Relaxed structures: Im-3m Ta(110) on P63/mmc TaS2(0001)

6 cells of Ta(110) on 5 of TaS2(0001), with [1-1-1] along [1-100]; the film is strained by +2.9% and +0.9% in the plane and −2.1% along its normal. The learned potential PET-MAD placed the film on the substrate, for up to three pairs of terminations. DFT then relaxed up to 6 Å on each side of the interface, with the rest of the substrate held and the rest of the film rigid, and the same atoms of each slab alone.

The interface (S20Ta40), relaxed in r2SCAN+rVV10:
60
Lattice="0 5.7538 0 -8.3049 -2.8769 0 0 0 33.6" pbc="T T F"
S -4.988 -0.953 6.652
S -6.649 1.924 6.652
S -3.327 1.924 6.652
S -0.005 1.924 6.652
S -1.666 4.801 6.652
Ta -6.647 0.008 8.211
Ta -3.325 0.008 8.211
Ta -0.003 0.008 8.211
Ta -4.986 2.885 8.211
Ta -1.664 2.885 8.211
S -4.984 -0.948 9.757
S -6.645 1.929 9.757
S -3.323 1.929 9.757
S -0.001 1.929 9.757
S -1.662 4.806 9.757
S -6.64 -1.896 12.74
S -8.252 0.984 12.703
S -5.003 0.962 12.731
S -1.649 0.953 12.668
S -3.359 3.852 12.671
Ta -3.311 0.013 14.213
Ta -0.006 0.027 14.241
Ta -4.999 2.868 14.241
Ta -1.657 2.895 14.158
Ta -6.626 0 14.283
S -3.307 3.835 15.723
S -1.659 1.038 15.806
S -0.053 3.862 15.772
S -6.659 -1.983 15.968
S -4.931 0.949 15.958
Ta -0.217 0.203 17.775
Ta -5.774 -0.625 17.9
Ta -3.021 1.139 17.891
Ta -5.748 2.266 17.997
Ta -0.206 3.115 18.075
Ta -3.03 4.063 18.136
Ta -7.173 -1.653 20.166
Ta -4.376 0.232 20.206
Ta -7.138 1.219 20.216
Ta -1.644 2.155 20.215
Ta -1.573 5.061 20.242
Ta -4.411 3.116 20.254
Ta -5.77 -0.713 22.486
Ta -0.233 0.246 22.486
Ta -3.001 1.205 22.486
Ta -5.77 2.164 22.486
Ta -0.233 3.123 22.486
Ta -3.001 4.082 22.486
Ta -7.154 -1.672 24.81
Ta -4.386 0.246 24.81
Ta -7.154 1.205 24.81
Ta -1.618 2.164 24.81
Ta -4.386 3.123 24.81
Ta -1.618 5.041 24.81
Ta -5.772 -0.715 26.961
Ta -0.235 0.244 26.961
Ta -3.004 1.203 26.961
Ta -5.772 2.162 26.961
Ta -0.235 3.121 26.961
Ta -3.004 4.08 26.961

The strained slab of Im-3m Ta(110) alone (Ta30), relaxed in r2SCAN+rVV10:
30
Lattice="0 5.7538 0 -8.3049 -2.8769 0 0 0 22.4" pbc="T T F"
Ta -5.773 -0.717 6.745
Ta -0.237 0.241 6.745
Ta -3.006 1.202 6.745
Ta -5.774 2.16 6.745
Ta -0.237 3.118 6.745
Ta -3.005 4.079 6.745
Ta -7.158 -1.676 8.916
Ta -4.389 0.241 8.917
Ta -7.158 1.201 8.916
Ta -1.621 2.159 8.917
Ta -4.389 3.118 8.916
Ta -1.621 5.036 8.917
Ta -5.773 -0.718 11.2
Ta -0.236 0.241 11.2
Ta -3.005 1.2 11.2
Ta -5.773 2.159 11.2
Ta -0.236 3.118 11.2
Ta -3.005 4.077 11.2
Ta -7.158 -1.676 13.524
Ta -4.389 0.242 13.524
Ta -7.158 1.201 13.524
Ta -1.621 2.16 13.524
Ta -4.389 3.119 13.524
Ta -1.621 5.037 13.524
Ta -5.775 -0.72 15.675
Ta -0.239 0.239 15.675
Ta -3.007 1.198 15.675
Ta -5.775 2.157 15.675
Ta -0.239 3.116 15.675
Ta -3.007 4.075 15.675
